Relaxed point defects in HgZn2S3 (Fdd2)

Each is one defect in a periodic cell, named by the atoms that it adds and removes. Nearby atoms may have rearranged, and its site needn't be the most stable one. Unless it was free, the lattice is the bulk crystal's, which may come from another functional.

Zn in place of one S atom (Hg12S35Zn25, charge -4), loosely relaxed in r2SCAN:
72
Lattice="0 0 11.0565 -11.82 0 5.5283 0 -11.825 5.5283" pbc="T T T"
Hg -1.935 -1.41 2.154
S -1.737 -3.87 3.945
S -5.914 -0.231 4.248
Hg -3.744 -4.105 5.379
Zn -0.009 -3.892 5.445
Zn -7.855 -3.907 5.528
Zn -7.908 -0.07 5.528
S -3.754 -9.916 6.807
S -0.154 -9.95 6.845
S -0.13 -1.963 6.82
S -3.799 -1.887 6.775
S -4 -6.169 6.949
S -7.834 -1.978 6.86
S -7.885 -5.738 6.993
Zn -11.41 -1.913 7.074
Zn -5.939 -5.939 8.242
Zn -1.992 -5.94 8.201
Zn -2.007 -2.023 8.21
Hg -5.795 -9.959 8.331
Zn -1.924 -9.822 8.339
Zn -9.879 -5.921 8.276
Hg -5.766 -1.914 8.345
Zn -9.638 -2.007 8.439
S -2.377 -4.008 9.344
S -9.692 -7.873 9.598
S -1.805 -7.824 9.564
S -5.89 -4.105 9.642
S -6.016 -7.782 9.652
S -9.88 -4.025 9.67
S -2.033 -0.194 9.671
S -1.972 -11.458 9.949
S -9.742 -0.181 9.942
Zn -3.948 -11.797 11.048
Zn -7.866 -7.964 11.033
Zn -4.012 -3.924 10.99
Zn -3.969 -0.033 11.012
Hg -3.868 -7.763 11.073
Hg -11.806 -7.742 11.104
Hg -0.377 -3.624 11.063
Zn -0.201 -0.115 11.123
Hg -7.907 -4.057 11.237
S -4.391 -1.984 12.184
S -7.775 -9.922 12.326
S -4.159 -9.933 12.402
S -3.901 -5.679 12.546
S -7.861 -1.858 12.531
S -7.83 -6.229 12.595
S -11.79 -5.62 12.569
Hg -9.887 -10.103 13.802
Hg -1.964 -9.87 13.785
Zn -5.97 -9.823 13.803
Zn -9.82 -5.939 13.833
Zn -5.854 -5.937 13.832
Zn -1.863 -5.825 13.805
Zn -5.971 -2.063 13.85
Hg -9.995 -1.99 14.006
S -10.011 -7.862 15.12
S -5.769 -7.9 15.111
S -6.004 -4.011 15.139
S -2.117 -7.715 15.154
S -9.669 -4.147 15.216
S -5.957 -11.606 15.299
Zn -11.811 -11.821 16.623
Zn -3.934 -7.978 16.554
Zn -11.791 -7.922 16.614
Hg -7.908 -7.824 16.554
Zn -7.818 -11.802 16.713
S -11.62 -9.88 17.92
S -7.953 -9.922 18.031
S -11.791 -6.147 18.046
Zn -9.821 -9.863 19.413
S -9.909 -11.655 20.896

Zn in place of one S atom (Hg12S35Zn25, charge +1, atomic moments summing to 0.6 μB), loosely relaxed in r2SCAN:
72
Lattice="0 0 11.0565 -11.82 0 5.5283 0 -11.825 5.5283" pbc="T T T"
Hg -1.128 -2.359 1.993
Zn -0.093 -0.181 2.696
S -1.848 -3.993 4.027
S -5.926 -0.244 4.235
Hg -3.941 -4.02 5.429
Zn -0.088 -3.907 5.49
Zn -3.96 -0.056 5.489
Zn -7.894 -0.035 5.514
S -3.838 -9.904 6.822
S -8.132 -1.954 6.834
S -0.154 -1.97 6.827
S -3.85 -1.889 6.869
S -0.117 -9.985 6.958
S -3.967 -6.095 6.964
S -7.877 -5.708 7.025
S -0.011 -5.679 7.041
Zn -2.096 -9.755 8.347
Zn -9.866 -5.954 8.254
Zn -5.892 -5.899 8.266
Zn -2.023 -5.901 8.268
Zn -2.003 -2.068 8.262
Hg -5.964 -1.918 8.296
Hg -5.889 -9.958 8.354
Zn -9.787 -2.064 8.425
S -2.182 -3.982 9.547
S -9.69 -7.886 9.611
S -6.031 -7.77 9.638
S -1.848 -7.827 9.592
S -10.022 -4.009 9.597
S -1.947 -11.627 9.749
S -5.804 -4.053 9.663
S -2.015 -0.245 9.767
S -9.91 -0.146 9.769
Hg -11.803 -7.566 10.935
Zn -7.846 -7.903 11.057
Zn -0.044 -7.942 11.087
Hg -3.928 -7.76 11.096
Hg -7.912 -4.066 11.076
Hg -0.065 -3.966 11.119
Zn -3.963 -3.862 11.076
Zn -3.97 -0.091 11.135
Zn -0.094 -11.803 11.179
S -7.678 -9.903 12.305
S -4.065 -9.986 12.365
S -3.898 -1.985 12.445
S -7.707 -1.875 12.399
S -0.03 -6.186 12.581
S -7.922 -6.126 12.567
S -3.945 -5.708 12.558
Hg -1.991 -9.97 13.804
Zn -5.861 -9.836 13.816
Hg -9.607 -9.717 13.826
Zn -9.874 -5.89 13.846
Zn -5.921 -5.914 13.81
Hg -9.852 -1.96 13.764
Zn -5.805 -2.049 13.783
Zn -1.986 -5.941 13.853
S -5.777 -7.88 15.097
S -6.092 -3.971 15.109
S -2.131 -7.841 15.205
S -9.993 -7.74 15.247
S -9.774 -4.034 15.224
S -5.906 -11.65 15.294
Zn -0.083 -11.549 16.335
Zn -7.806 -11.817 16.609
Zn -3.979 -7.941 16.607
Hg -7.799 -7.786 16.63
Zn -7.907 -3.915 16.583
S -11.682 -9.875 17.935
S -8.015 -9.962 17.951
Zn -9.84 -9.83 19.36
S -9.88 -11.679 20.825

Zn in place of one S atom (Hg12S35Zn25, charge -1, atomic moments summing to 0.6 μB), loosely relaxed in r2SCAN:
72
Lattice="0 0 11.0565 -11.82 0 5.5283 0 -11.825 5.5283" pbc="T T T"
Hg -0.701 -1.816 2.886
S -1.85 -4 4.075
S -5.954 -0.239 4.262
Hg -0.019 -7.799 5.539
Hg -3.93 -4.046 5.454
Zn -7.957 -0.003 5.472
Zn -3.967 -0.034 5.492
Zn -0.092 -3.97 5.559
Zn -10.816 -1.798 6.442
S -0.177 -9.999 6.834
S -3.817 -9.907 6.809
S -0.197 -1.964 6.819
S -8.361 -1.947 6.826
S -3.948 -1.887 6.878
S -4.007 -6.132 6.97
S -0.041 -5.755 7.044
S -7.921 -5.687 7.002
Zn -5.946 -5.908 8.25
Zn -2.063 -2.052 8.248
Zn -1.998 -9.878 8.303
Zn -2.042 -5.964 8.269
Zn -9.925 -5.914 8.255
Hg -5.831 -9.965 8.373
Hg -6.031 -1.895 8.358
Zn -9.907 -2.021 8.809
S -2.251 -4.011 9.494
S -1.867 -7.896 9.569
S -9.747 -7.847 9.585
S -6.05 -7.765 9.644
S -5.833 -4.054 9.656
S -2.032 -0.204 9.707
S -2.02 -11.67 9.769
S -9.954 -4.089 9.759
S -9.789 -0.076 9.986
Zn -7.9 -7.957 11.018
Zn -0.096 -11.784 11.109
Zn -0.036 -7.899 11.054
Hg -3.92 -7.753 11.089
Zn -3.964 -3.812 11.084
Hg -0.222 -3.721 11.072
Zn -3.951 -0.098 11.117
Hg -7.847 -4.069 11.229
S -7.786 -9.913 12.33
S -4.12 -9.965 12.369
S -0.037 -6.087 12.488
S -3.948 -5.685 12.539
S -3.88 -1.96 12.452
S -7.694 -1.85 12.45
S -7.863 -6.207 12.559
Hg -9.893 -10.018 13.78
Hg -2.017 -9.904 13.821
Zn -5.938 -9.821 13.787
Zn -9.858 -5.999 13.776
Zn -5.892 -5.902 13.834
Zn -1.945 -5.881 13.798
Hg -9.9 -1.963 13.811
Zn -5.774 -2.022 13.773
S -5.781 -7.88 15.095
S -9.72 -4.133 15.061
S -6.076 -3.948 15.122
S -10.015 -7.844 15.158
S -2.139 -7.759 15.166
S -5.923 -11.622 15.295
Zn -0.044 -11.767 16.368
Hg -7.881 -7.75 16.543
Zn -7.972 -3.921 16.518
Zn -3.965 -7.956 16.579
Zn -7.787 -11.764 16.687
S -11.726 -9.84 17.899
S -7.943 -9.866 17.97
Zn -9.842 -9.739 19.27
S -9.842 -11.577 20.67

One Hg vacancy (Hg23S72Zn48, charge -2), relaxed in r2SCAN:
143
Lattice="-7.88 -11.825 5.5283 -7.88 11.825 -5.5283 3.94 -11.825 -11.0565" pbc="T T T"
S -3.814 -1.846 -15.239
Hg -5.934 -1.868 -13.824
S -1.8 -7.857 -12.525
S -6.064 -7.773 -12.453
S -5.795 -4.036 -12.464
S -2.105 -3.962 -12.529
S -5.915 0.221 -12.358
Zn -7.909 -11.801 -11.063
Zn -7.997 -7.926 -11.122
Zn 0.112 -7.911 -11.119
Hg -3.91 -7.788 -11.094
Hg -7.949 -4.072 -11.061
Zn -3.945 -3.899 -11.072
Zn -3.93 0.007 -11.097
S -8.03 -13.769 -9.768
S -0.141 -13.765 -9.769
S -7.766 -9.864 -9.76
S 0.144 -9.875 -9.781
S -4.085 -1.938 -9.771
S -3.8 1.947 -9.767
S -3.815 -13.69 -9.71
S -4.086 -9.942 -9.707
S -7.755 -1.873 -9.714
S -8.012 1.88 -9.711
S -7.913 -6.129 -9.575
S -0.006 -6.126 -9.57
S -3.934 -5.712 -9.583
Hg -10.012 -9.927 -8.486
Zn 2.052 -9.814 -8.379
Zn -9.963 -5.936 -8.381
Zn -9.863 -13.822 -8.291
Zn -1.976 -13.843 -8.294
Hg -5.946 -13.717 -8.292
Hg -1.927 -9.948 -8.338
Zn -5.944 -9.812 -8.311
Zn -5.937 -5.911 -8.332
Zn -1.959 -5.915 -8.314
Zn -5.922 -2.001 -8.303
Hg -9.895 -1.898 -8.309
Hg -1.989 -1.864 -8.314
Hg -5.887 1.884 -8.303
Zn -5.907 5.916 -8.297
Zn -5.905 -17.819 -8.214
Zn -1.984 -17.836 -8.213
S -2.129 -15.793 -7.013
S -5.774 -7.853 -7.005
S 2.123 -7.86 -7.023
S -9.996 -7.801 -6.97
S -9.724 -4.064 -6.963
S -6.059 -3.962 -7.008
S -1.985 -19.69 -6.899
S -5.767 -15.858 -6.943
S -9.847 -11.973 -6.857
S -2.102 -7.789 -6.944
S -1.838 -4.036 -6.946
S -6.036 4.042 -6.928
S -1.963 -12.015 -6.817
S -5.929 -11.623 -6.817
S -5.895 -0.19 -6.804
S -9.865 0.195 -6.817
S -1.978 0.203 -6.813
S -5.824 -19.545 -6.743
Zn -7.908 -11.812 -5.56
Zn -11.816 -7.922 -5.554
Hg -7.896 -7.788 -5.588
Hg 0.056 -7.787 -5.582
Hg -11.852 -4.033 -5.575
Zn -3.974 -23.56 -5.493
Hg -7.879 -15.897 -5.532
Zn -3.938 -15.831 -5.479
Zn -3.948 -11.837 -5.543
Zn 0.009 -11.824 -5.549
Zn -3.941 -7.923 -5.539
Hg -3.97 -4.033 -5.547
Zn -7.902 -3.904 -5.546
Zn 0.009 -3.901 -5.539
Zn -7.885 0.008 -5.54
Zn -3.928 0.022 -5.514
Zn -7.882 3.906 -5.527
Hg -3.908 4.014 -5.491
Hg -7.903 7.81 -5.518
S -4.136 -21.602 -4.358
S -3.938 -17.676 -4.161
S -4.092 -13.785 -4.248
S -7.75 -13.692 -4.197
S -8.012 -9.943 -4.182
S -3.801 -9.879 -4.235
S -0.137 -1.952 -4.233
S -11.701 -1.879 -4.177
S -8.028 -1.946 -4.24
S -3.815 -1.874 -4.178
S -11.979 1.866 -4.161
S -7.738 1.95 -4.229
S -11.836 -6.106 -4.06
S -7.875 -5.718 -4.057
S 0.01 -5.724 -4.053
S -4.015 1.869 -4.128
S -3.954 -6.111 -4.046
S -7.892 5.72 -4.044
Zn -5.813 -17.741 -2.863
Zn -5.914 -13.838 -2.773
Hg -5.89 -9.946 -2.764
Zn -9.847 -9.806 -2.771
Zn -1.964 -9.813 -2.77
Zn -9.858 -5.911 -2.782
Zn -5.92 -5.912 -2.769
Zn -1.968 -5.911 -2.774
Zn -9.863 -2.003 -2.767
Zn -1.972 -1.994 -2.763
Hg -5.943 -1.867 -2.762
Hg -9.848 1.906 -2.767
Zn -5.885 2.018 -2.772
Zn -9.866 5.912 -2.77
Zn -5.896 5.908 -2.775
Hg -13.819 -1.842 -2.737
Hg -1.895 2.082 -2.592
S -6.061 -15.802 -1.494
S -9.715 -7.855 -1.47
S -1.84 -7.859 -1.466
S -9.985 -3.962 -1.472
S -2.111 -3.963 -1.469
S -6.044 -7.782 -1.405
S -13.656 -4.038 -1.407
S -5.786 -4.036 -1.409
S -5.909 -12.023 -1.28
S -9.858 -0.186 -1.291
S -1.96 -0.178 -1.312
S -13.816 0.214 -1.281
S -5.928 0.206 -1.282
Zn -7.882 -11.806 0.021
Zn -3.948 -11.82 -0.001
Zn -7.885 -7.929 0.021
Hg -3.925 -7.792 0.035
Hg -7.908 -4.063 0.032
Zn -11.812 -3.91 0.007
Zn -3.945 -3.907 0.006
Zn -7.898 0.009 -0.012
Zn -3.914 0.009 -0.03
S -7.756 -9.874 1.313
S -7.899 -6.119 1.494
S -11.789 -5.719 1.498
S -3.95 -5.712 1.496
Zn -5.933 -9.71 2.824
